Relaxed structures from a DFT study of OH on an outer site of N in free-standing monolayer MoSi2N4

They can include metastable forms and reference structures, such as a clean host or a free molecule. Learned potentials proposed many of the starting structures, and made any amorphous part.

A slab (HMo36N143OSi72, charge +1, net moment 1 μB), relaxed in HSE06:
253
Lattice="17.2989 0 0 -8.6494 14.9813 0 0 0 23" pbc="T T F"
N 1.437 0.83 7.029
N 4.332 0.829 7.031
N 2.884 3.337 7.031
N 7.212 0.832 7.055
N 10.092 0.833 7.059
N 12.974 0.833 7.058
N 15.855 0.832 7.051
N 0.001 3.331 7.054
N 5.767 3.33 7.057
N 8.65 3.33 7.062
N 11.533 3.331 7.062
N 14.416 3.331 7.061
N -1.442 5.826 7.061
N 1.441 5.83 7.054
N 4.326 5.83 7.055
N 7.209 5.826 7.062
N 10.092 5.827 7.063
N 12.974 5.827 7.063
N -2.884 8.323 7.062
N -0.001 8.323 7.059
N 2.884 8.325 7.054
N 5.768 8.324 7.059
N 8.651 8.323 7.062
N 11.533 8.323 7.063
N -4.325 10.82 7.061
N -1.442 10.819 7.059
N 1.442 10.82 7.055
N 4.325 10.82 7.054
N 7.209 10.819 7.058
N 10.092 10.82 7.061
N -5.765 13.317 7.053
N -2.88 13.315 7.054
N 0.002 13.316 7.054
N 2.883 13.317 7.054
N 5.764 13.315 7.051
N 8.648 13.314 7.051
Si 0 1.664 7.533
Si 2.885 1.666 7.495
Si 5.768 1.663 7.54
Si 8.651 1.665 7.548
Si 11.533 1.666 7.549
Si 14.415 1.665 7.545
Si -1.44 4.162 7.547
Si 1.444 4.164 7.537
Si 4.325 4.164 7.54
Si 7.208 4.162 7.55
Si 0 6.66 7.547
Si 2.884 6.662 7.543
Si 5.768 6.66 7.548
Si -1.442 9.155 7.549
Si 1.442 9.156 7.545
Si 4.325 9.156 7.545
Si 7.209 9.155 7.549
Si -5.765 11.653 7.547
Si -2.882 11.652 7.547
Si 0.001 11.652 7.545
Si 2.883 11.652 7.544
Si 5.765 11.651 7.543
Si 8.65 11.651 7.545
Si -7.209 14.15 7.533
Si -4.321 14.15 7.537
Si -1.438 14.148 7.543
Si 1.442 14.149 7.545
Si 4.323 14.149 7.543
Si 7.205 14.148 7.535
Si 10.092 4.163 7.552
Si 12.974 4.163 7.552
Si -2.884 6.658 7.552
Si 8.651 6.658 7.552
Si 11.533 6.659 7.553
Si -4.325 9.155 7.552
Si 10.092 9.155 7.552
N 2.886 1.666 9.226
N -0.004 1.659 9.274
N 5.771 1.658 9.28
N 8.651 1.665 9.287
N 11.533 1.666 9.287
N 14.416 1.666 9.285
N -1.438 4.159 9.288
N 1.448 4.169 9.278
N 4.321 4.169 9.281
N 7.205 4.16 9.289
N 10.091 4.163 9.29
N 12.976 4.162 9.291
N -2.883 6.657 9.29
N 0 6.658 9.287
N 2.884 6.664 9.281
N 5.767 6.659 9.287
N 8.651 6.658 9.29
N 11.533 6.659 9.292
N -4.326 9.156 9.29
N -1.443 9.155 9.287
N 1.441 9.157 9.283
N 4.325 9.157 9.283
N 7.21 9.155 9.287
N 10.092 9.157 9.291
N -5.767 11.656 9.288
N -2.884 11.653 9.287
N 0.001 11.651 9.283
N 2.883 11.652 9.282
N 5.765 11.651 9.282
N 8.651 11.652 9.285
N -7.215 14.149 9.274
N -1.436 14.147 9.281
N 1.444 14.149 9.283
N 4.323 14.149 9.282
N 7.201 14.145 9.275
N -4.315 14.151 9.278
Mo 2.887 0.027 10.49
Mo 8.653 -0.001 10.513
Mo 11.533 -0.001 10.515
Mo 14.412 -0.001 10.51
Mo -1.44 2.493 10.512
Mo 1.467 2.487 10.49
Mo 4.305 2.485 10.498
Mo 7.207 2.492 10.515
Mo 10.092 2.497 10.518
Mo 12.974 2.497 10.518
Mo -2.879 4.992 10.521
Mo 0.007 4.994 10.514
Mo 2.884 5.002 10.509
Mo 5.762 4.996 10.515
Mo 8.647 4.992 10.52
Mo 11.533 4.994 10.522
Mo -4.324 7.491 10.522
Mo -1.441 7.491 10.517
Mo 1.442 7.494 10.513
Mo 4.325 7.494 10.513
Mo 7.208 7.492 10.518
Mo 10.091 7.491 10.522
Mo -5.766 9.992 10.521
Mo -2.883 9.988 10.517
Mo 0.001 9.988 10.515
Mo 2.883 9.989 10.514
Mo 5.766 9.988 10.515
Mo 8.649 9.988 10.518
Mo -7.211 12.488 10.512
Mo -4.321 12.49 10.514
Mo -1.439 12.483 10.513
Mo 1.443 12.484 10.514
Mo 4.323 12.484 10.513
Mo 7.205 12.482 10.51
Mo -2.875 14.978 10.509
Mo 8.64 14.976 10.494
N 2.883 1.665 11.624
N 0.026 1.644 11.729
N 5.752 1.654 11.739
N 8.649 1.663 11.744
N 11.534 1.663 11.748
N 14.42 1.661 11.745
N -1.43 4.154 11.749
N 1.459 4.152 11.74
N 4.308 4.155 11.739
N 7.2 4.157 11.748
N 0.002 6.658 11.743
N 2.883 6.662 11.741
N 5.764 6.659 11.744
N -1.441 9.156 11.747
N 1.442 9.156 11.745
N 4.324 9.157 11.745
N 7.207 9.157 11.748
N -5.767 11.667 11.749
N -2.883 11.655 11.743
N 0.001 11.652 11.745
N 2.883 11.652 11.744
N 5.766 11.653 11.744
N 8.648 11.658 11.745
N -1.438 14.147 11.74
N 1.443 14.148 11.745
N 4.325 14.148 11.744
N 7.206 14.148 11.734
N -7.213 14.182 11.729
N -4.325 14.17 11.74
N 10.09 4.16 11.751
N 12.977 4.16 11.751
N -2.88 6.657 11.751
N 8.648 6.658 11.751
N 11.533 6.659 11.753
N -4.324 9.159 11.751
N 10.091 9.159 11.751
Si -0.034 1.687 13.421
Si -7.206 14.108 13.421
Si 5.749 1.668 13.465
Si 8.644 1.664 13.48
Si 11.529 1.665 13.484
Si 14.41 1.666 13.478
Si 1.455 4.149 13.466
Si 4.319 4.145 13.465
Si -1.441 4.162 13.484
Si 7.204 4.16 13.484
Si 10.089 4.161 13.487
Si 12.973 4.162 13.487
Si -2.882 6.658 13.487
Si 0.003 6.656 13.478
Si 2.883 6.655 13.477
Si 5.763 6.654 13.48
Si 8.648 6.657 13.487
Si 11.532 6.658 13.489
Si -4.325 9.156 13.487
Si -1.442 9.156 13.483
Si 1.441 9.154 13.481
Si 4.323 9.153 13.481
Si 7.206 9.153 13.484
Si 10.091 9.154 13.487
Si 5.763 11.65 13.479
Si 8.647 11.647 13.479
Si -5.766 11.653 13.484
Si -2.884 11.656 13.478
Si -0.001 11.653 13.481
Si 2.881 11.651 13.48
Si 1.439 14.149 13.481
Si 4.321 14.148 13.479
Si 7.201 14.145 13.463
Si -4.33 14.167 13.466
Si -1.445 14.151 13.477
O 1.41 0.814 13.963
N 4.324 0.828 14.038
N 7.194 0.836 13.962
N 10.087 0.833 13.974
N 12.977 0.831 13.975
N 15.875 0.832 13.964
N 0.017 3.307 13.976
N 2.879 3.331 14.039
N 5.756 3.323 13.975
N 8.645 3.328 13.976
N 11.533 3.328 13.979
N 14.421 3.326 13.978
N -1.436 5.82 13.977
N 1.442 5.813 13.963
N 4.321 5.813 13.962
N 7.204 5.823 13.976
N 10.09 5.826 13.98
N 12.976 5.825 13.981
N -2.883 8.323 13.978
N 0 8.319 13.973
N 2.882 8.318 13.973
N 5.764 8.319 13.974
N 8.648 8.324 13.979
N 11.532 8.325 13.981
N -4.327 10.828 13.977
N -1.445 10.822 13.973
N 1.44 10.819 13.973
N 4.324 10.819 13.973
N 7.208 10.823 13.975
N 10.091 10.827 13.978
N -5.777 13.343 13.976
N -2.894 13.324 13.963
N -0.005 13.318 13.973
N 2.882 13.317 13.973
N 5.769 13.319 13.971
N 8.658 13.333 13.964
Si 2.922 1.687 14.536
H 2.67 1.541 15.971

A slab (HMo36N143OSi72), relaxed in HSE06:
253
Lattice="17.2989 0 0 -8.6494 14.9813 0 0 0 23" pbc="T T F"
N 1.439 0.831 7.078
N 4.33 0.831 7.082
N 7.21 0.833 7.1
N 10.092 0.833 7.103
N 12.973 0.833 7.101
N 15.855 0.832 7.093
N 0 3.331 7.097
N 2.884 3.335 7.082
N 5.767 3.33 7.102
N 8.65 3.33 7.105
N 11.533 3.33 7.106
N 14.416 3.331 7.103
N -1.442 5.827 7.104
N 1.442 5.829 7.098
N 4.326 5.828 7.1
N 7.209 5.826 7.105
N 10.092 5.827 7.107
N 12.974 5.827 7.107
N -2.884 8.323 7.106
N 0 8.324 7.103
N 2.883 8.324 7.101
N 5.767 8.323 7.103
N 8.651 8.323 7.106
N 11.533 8.323 7.107
N -4.324 10.819 7.104
N -1.441 10.819 7.103
N 1.441 10.82 7.101
N 4.324 10.819 7.1
N 7.208 10.819 7.101
N 10.092 10.819 7.103
N -5.764 13.316 7.097
N -2.881 13.316 7.098
N 0.001 13.316 7.1
N 2.882 13.317 7.1
N 5.764 13.315 7.096
N 8.648 13.315 7.093
Si 0.001 1.665 7.588
Si 2.885 1.666 7.565
Si 5.766 1.664 7.599
Si 8.649 1.665 7.6
Si 11.532 1.665 7.6
Si 14.416 1.665 7.595
Si -1.44 4.162 7.597
Si 1.444 4.162 7.594
Si 4.324 4.162 7.599
Si 7.207 4.161 7.601
Si 10.091 4.162 7.602
Si 12.975 4.162 7.602
Si -2.883 6.658 7.602
Si 0.001 6.658 7.598
Si 2.884 6.659 7.596
Si 5.766 6.658 7.6
Si 8.649 6.658 7.602
Si 11.533 6.659 7.603
Si -4.325 9.156 7.602
Si -1.441 9.156 7.6
Si 1.442 9.155 7.598
Si 4.325 9.155 7.598
Si 7.208 9.155 7.6
Si 10.092 9.156 7.602
Si -5.765 11.654 7.597
Si -2.883 11.653 7.598
Si 0 11.652 7.598
Si 2.883 11.652 7.597
Si 5.766 11.652 7.595
Si 8.65 11.653 7.595
Si -1.441 14.15 7.596
Si 1.441 14.149 7.598
Si 4.324 14.149 7.595
Si 7.207 14.149 7.587
Si -7.207 14.15 7.588
Si -4.323 14.151 7.594
N 0.001 1.662 9.32
N 2.886 1.666 9.293
N 5.764 1.661 9.331
N 8.649 1.666 9.334
N 11.533 1.666 9.334
N 14.416 1.666 9.33
N -1.441 4.161 9.333
N 1.449 4.164 9.326
N 4.32 4.161 9.331
N 7.208 4.161 9.335
N 10.091 4.162 9.337
N 12.976 4.162 9.337
N -2.883 6.657 9.337
N 0.001 6.657 9.333
N 2.884 6.66 9.331
N 5.767 6.657 9.334
N 8.65 6.658 9.337
N 11.533 6.659 9.338
N -4.325 9.156 9.337
N -1.442 9.155 9.334
N 1.442 9.156 9.332
N 4.325 9.155 9.332
N 7.209 9.155 9.334
N 10.092 9.157 9.337
N -5.766 11.653 9.333
N -2.884 11.654 9.333
N 0 11.652 9.332
N 2.883 11.652 9.331
N 5.766 11.651 9.33
N 8.651 11.652 9.33
N -1.44 14.149 9.331
N 1.442 14.149 9.332
N 4.323 14.149 9.33
N 7.204 14.147 9.322
N -7.21 14.152 9.32
N -4.319 14.154 9.326
Mo 2.886 0.032 10.547
Mo 17.296 -0.001 10.542
Mo 1.47 2.483 10.547
Mo 5.767 0.001 10.56
Mo 8.649 0.001 10.563
Mo 11.532 0 10.563
Mo 14.415 0 10.558
Mo -1.438 2.497 10.559
Mo 4.299 2.482 10.559
Mo 7.203 2.497 10.564
Mo 10.09 2.497 10.566
Mo 12.976 2.496 10.565
Mo -2.88 4.993 10.568
Mo 0.004 4.99 10.562
Mo 2.884 4.994 10.56
Mo 5.764 4.99 10.564
Mo 8.648 4.993 10.568
Mo 11.533 4.994 10.568
Mo -4.324 7.491 10.568
Mo -1.44 7.49 10.565
Mo 1.442 7.49 10.562
Mo 4.325 7.49 10.563
Mo 7.207 7.49 10.566
Mo 10.091 7.492 10.568
Mo -5.766 9.991 10.568
Mo -2.883 9.989 10.565
Mo 0 9.988 10.563
Mo 2.883 9.988 10.563
Mo 5.766 9.987 10.563
Mo 8.65 9.989 10.565
Mo -7.206 12.488 10.559
Mo -4.326 12.49 10.562
Mo -1.442 12.485 10.562
Mo 1.442 12.485 10.563
Mo 4.324 12.484 10.561
Mo 7.207 12.484 10.558
N 2.874 1.66 11.748
N 0.026 1.649 11.779
N 5.75 1.658 11.794
N 8.648 1.665 11.794
N 11.534 1.664 11.796
N 14.42 1.662 11.794
N 1.456 4.148 11.793
N -1.433 4.156 11.798
N 4.311 4.151 11.794
N 7.204 4.159 11.797
N 10.091 4.161 11.798
N 12.977 4.16 11.798
N -2.88 6.658 11.798
N 0.002 6.656 11.793
N 2.883 6.659 11.792
N 5.766 6.658 11.794
N 8.649 6.659 11.798
N 11.534 6.659 11.8
N -4.324 9.158 11.798
N -1.441 9.156 11.795
N 1.442 9.155 11.794
N 4.325 9.156 11.794
N 7.207 9.157 11.796
N 10.091 9.159 11.798
N -5.767 11.663 11.798
N -2.884 11.655 11.793
N 0 11.653 11.794
N 2.884 11.652 11.793
N 5.767 11.653 11.792
N 8.649 11.658 11.794
N -1.441 14.149 11.792
N 1.442 14.149 11.794
N 4.326 14.149 11.792
N -7.209 14.18 11.779
N -4.33 14.168 11.793
N 7.209 14.15 11.784
Si -0.04 1.686 13.464
Si 5.756 1.668 13.513
Si 8.646 1.664 13.527
Si 11.53 1.665 13.529
Si 14.41 1.665 13.524
Si -1.439 4.161 13.529
Si 1.457 4.153 13.512
Si 4.322 4.151 13.513
Si 7.205 4.16 13.53
Si 10.089 4.161 13.531
Si 12.974 4.162 13.531
Si -2.881 6.658 13.531
Si 0.004 6.657 13.524
Si 2.884 6.655 13.525
Si 5.764 6.655 13.527
Si 8.648 6.657 13.531
Si 11.533 6.659 13.533
Si -4.324 9.158 13.531
Si -1.441 9.156 13.528
Si 1.442 9.154 13.527
Si 4.324 9.153 13.527
Si 7.207 9.153 13.529
Si 10.091 9.156 13.531
Si 8.647 11.647 13.524
Si -5.766 11.655 13.529
Si -2.883 11.657 13.524
Si -0.001 11.653 13.527
Si 2.882 11.651 13.526
Si 5.764 11.65 13.524
Si -7.209 14.104 13.464
Si 1.439 14.149 13.527
Si 4.322 14.148 13.524
Si 7.201 14.145 13.51
Si -4.325 14.166 13.512
Si -1.444 14.152 13.525
O 1.387 0.801 14.001
N 7.202 0.835 14.019
N 10.09 0.832 14.027
N 12.976 0.831 14.027
N 15.87 0.831 14.018
N 0.017 3.307 14.028
N 5.76 3.325 14.029
N 8.648 3.329 14.028
N 11.534 3.329 14.029
N 14.421 3.326 14.029
N -1.437 5.821 14.029
N 1.441 5.818 14.018
N 4.324 5.82 14.019
N 7.206 5.825 14.028
N 10.091 5.826 14.03
N 12.976 5.826 14.03
N -2.882 8.323 14.028
N 0 8.321 14.025
N 2.883 8.321 14.025
N 5.766 8.322 14.027
N 8.649 8.324 14.029
N 11.533 8.325 14.03
N -4.327 10.827 14.029
N -1.443 10.821 14.025
N 1.441 10.819 14.025
N 4.324 10.82 14.025
N 7.208 10.822 14.027
N 10.091 10.826 14.029
N -5.777 13.343 14.028
N -2.89 13.32 14.018
N -0.002 13.318 14.025
N 2.883 13.317 14.025
N 5.768 13.318 14.022
N 8.655 13.329 14.018
N 4.349 0.818 14.095
N 2.883 3.358 14.095
Si 2.919 1.685 14.482
H 2.662 1.537 15.922

A slab (HMo36N143OSi72, charge +2), relaxed in rev-vdW-DF2:
253
Lattice="17.4158 0 0 -8.7079 15.0825 0 0 0 23" pbc="T T F"
N 1.447 0.835 6.992
N 4.362 0.835 6.994
N 7.26 0.838 7.018
N 10.16 0.839 7.021
N 13.062 0.839 7.02
N 15.962 0.838 7.014
N 0.001 3.353 7.016
N 2.904 3.36 6.994
N 5.806 3.352 7.019
N 8.709 3.353 7.024
N 11.611 3.353 7.024
N 14.514 3.353 7.023
N -1.452 5.866 7.024
N 1.451 5.869 7.017
N 4.356 5.868 7.018
N 7.258 5.866 7.024
N 10.16 5.866 7.025
N 13.062 5.866 7.025
N -2.903 8.379 7.025
N -0.001 8.379 7.022
N 2.903 8.381 7.017
N 5.807 8.379 7.021
N 8.71 8.379 7.024
N 11.611 8.379 7.025
N -4.354 10.893 7.024
N -1.452 10.892 7.022
N 1.451 10.893 7.017
N 4.354 10.893 7.016
N 7.258 10.892 7.02
N 10.161 10.893 7.023
N -5.804 13.407 7.016
N -2.9 13.405 7.017
N 0.002 13.406 7.017
N 2.903 13.407 7.016
N 5.803 13.405 7.013
N 8.707 13.404 7.014
Si 0.001 1.675 7.493
Si 2.904 1.677 7.454
Si 5.807 1.675 7.499
Si 8.71 1.676 7.506
Si 11.611 1.677 7.507
Si 14.512 1.677 7.503
Si -1.45 4.19 7.506
Si 1.454 4.192 7.496
Si 4.354 4.191 7.499
Si 7.257 4.19 7.508
Si 10.16 4.191 7.51
Si 13.062 4.191 7.51
Si -2.903 6.703 7.511
Si 0 6.704 7.506
Si 2.903 6.706 7.501
Si 5.807 6.704 7.507
Si 8.709 6.703 7.51
Si 11.611 6.704 7.511
Si -4.354 9.217 7.511
Si -1.452 9.217 7.508
Si 1.452 9.218 7.504
Si 4.354 9.218 7.504
Si 7.258 9.217 7.507
Si 10.16 9.217 7.51
Si -5.804 11.732 7.506
Si -2.902 11.73 7.506
Si 0.001 11.731 7.504
Si 2.903 11.731 7.503
Si 5.804 11.73 7.502
Si 8.708 11.73 7.503
Si -7.257 14.245 7.493
Si -4.351 14.246 7.496
Si -1.448 14.244 7.501
Si 1.452 14.244 7.504
Si 4.353 14.244 7.502
Si 7.254 14.243 7.494
N -0.002 1.671 9.247
N 2.906 1.678 9.198
N -7.262 14.245 9.247
N 7.25 14.241 9.246
N 5.809 1.671 9.253
N 8.709 1.676 9.26
N 11.612 1.677 9.259
N 14.514 1.677 9.258
N -1.448 4.187 9.26
N 1.457 4.195 9.251
N 4.352 4.195 9.253
N 7.255 4.189 9.261
N 10.16 4.191 9.262
N 13.064 4.19 9.262
N -2.903 6.702 9.262
N 0 6.702 9.26
N 2.903 6.709 9.254
N 5.806 6.704 9.26
N 8.709 6.703 9.262
N 11.611 6.704 9.264
N -4.355 9.218 9.262
N -1.452 9.217 9.259
N 1.451 9.219 9.255
N 4.355 9.219 9.255
N 7.258 9.217 9.259
N 10.161 9.218 9.262
N -5.806 11.735 9.26
N -2.903 11.732 9.26
N 0.002 11.73 9.255
N 2.903 11.731 9.254
N 5.804 11.729 9.253
N 8.709 11.731 9.258
N -4.346 14.247 9.251
N -1.446 14.242 9.253
N 1.453 14.244 9.255
N 4.352 14.244 9.253
Mo 2.906 0.028 10.475
Mo 8.711 -0.001 10.497
Mo 11.611 -0.001 10.498
Mo 14.51 -0.001 10.494
Mo -1.449 2.508 10.496
Mo 1.478 2.503 10.475
Mo 4.333 2.502 10.482
Mo 7.256 2.508 10.498
Mo 10.161 2.514 10.501
Mo 13.062 2.514 10.502
Mo -2.898 5.025 10.505
Mo 0.007 5.027 10.498
Mo 2.904 5.036 10.492
Mo 5.8 5.029 10.499
Mo 8.705 5.026 10.504
Mo 11.611 5.027 10.505
Mo -4.353 7.542 10.506
Mo -1.451 7.542 10.501
Mo 1.452 7.544 10.497
Mo 4.354 7.545 10.497
Mo 7.258 7.543 10.502
Mo 10.16 7.542 10.505
Mo -5.805 10.06 10.505
Mo -2.902 10.055 10.501
Mo 0.001 10.056 10.499
Mo 2.903 10.057 10.498
Mo 5.804 10.056 10.498
Mo 8.708 10.055 10.502
Mo -7.26 12.573 10.496
Mo -4.351 12.575 10.498
Mo -1.449 12.568 10.497
Mo 1.453 12.568 10.497
Mo 4.353 12.568 10.496
Mo 7.254 12.567 10.494
Mo -2.895 15.079 10.492
Mo 8.698 15.077 10.478
N 2.903 1.676 11.624
N 0.027 1.656 11.724
N 5.791 1.666 11.733
N 8.708 1.674 11.738
N 11.612 1.675 11.744
N 14.517 1.672 11.74
N -1.44 4.182 11.745
N 1.47 4.178 11.735
N 4.338 4.182 11.733
N 7.249 4.185 11.743
N 10.159 4.188 11.746
N 13.065 4.187 11.747
N -2.899 6.702 11.747
N 0.002 6.702 11.738
N 2.903 6.708 11.736
N 5.804 6.704 11.738
N 8.706 6.703 11.746
N 11.611 6.704 11.749
N -4.353 9.221 11.747
N -1.451 9.217 11.743
N 1.452 9.218 11.741
N 4.354 9.219 11.741
N 7.256 9.219 11.744
N 10.159 9.221 11.747
N -5.806 11.745 11.745
N -2.902 11.733 11.738
N 0.001 11.731 11.74
N 2.903 11.731 11.74
N 5.805 11.731 11.74
N 8.706 11.736 11.74
N -1.448 14.242 11.736
N 1.453 14.244 11.741
N 4.354 14.244 11.74
N 7.254 14.243 11.73
N -7.261 14.277 11.724
N -4.355 14.266 11.735
Si -0.034 1.698 13.428
Si -7.254 14.204 13.428
Si 5.787 1.68 13.471
Si 8.702 1.675 13.488
Si 11.607 1.676 13.493
Si 14.508 1.677 13.487
Si -1.45 4.189 13.494
Si 1.466 4.174 13.474
Si 4.349 4.172 13.471
Si 7.253 4.188 13.493
Si 10.158 4.189 13.496
Si 13.061 4.19 13.496
Si -2.902 6.703 13.497
Si 0.004 6.7 13.487
Si 2.903 6.699 13.486
Si 5.802 6.698 13.489
Si 8.707 6.702 13.496
Si 11.61 6.703 13.499
Si -4.354 9.218 13.497
Si -1.451 9.217 13.492
Si 1.451 9.216 13.49
Si 4.352 9.215 13.49
Si 7.255 9.214 13.493
Si 10.159 9.216 13.496
Si -5.805 11.732 13.493
Si -2.904 11.736 13.487
Si -0.001 11.732 13.49
Si 2.901 11.73 13.49
Si 5.802 11.729 13.488
Si 8.706 11.726 13.488
Si -1.455 14.247 13.486
Si 1.448 14.245 13.49
Si 4.351 14.243 13.488
Si 7.25 14.241 13.473
Si -4.36 14.265 13.474
O 1.419 0.819 13.97
N 4.352 0.837 14.041
N 7.243 0.842 13.966
N 10.155 0.838 13.979
N 13.064 0.837 13.98
N 15.982 0.837 13.969
N 0.018 3.329 13.983
N 5.795 3.346 13.98
N 8.703 3.35 13.981
N 14.519 3.348 13.984
N 2.901 3.351 14.041
N 11.611 3.351 13.984
N -1.446 5.86 13.983
N 1.453 5.851 13.967
N 4.351 5.851 13.966
N 7.253 5.862 13.981
N 10.158 5.865 13.986
N 13.064 5.864 13.986
N -2.902 8.38 13.984
N 0 8.375 13.978
N 2.902 8.374 13.978
N 5.803 8.375 13.979
N 8.707 8.38 13.984
N 11.611 8.381 13.986
N -4.356 10.901 13.983
N -1.455 10.896 13.978
N 1.45 10.892 13.979
N 4.353 10.892 13.979
N 7.257 10.896 13.98
N 10.159 10.9 13.984
N -5.816 13.434 13.982
N -2.915 13.415 13.967
N -0.005 13.409 13.978
N 2.901 13.407 13.979
N 5.808 13.408 13.976
N 8.716 13.422 13.969
Si 2.948 1.702 14.568
H 2.688 1.551 16.008
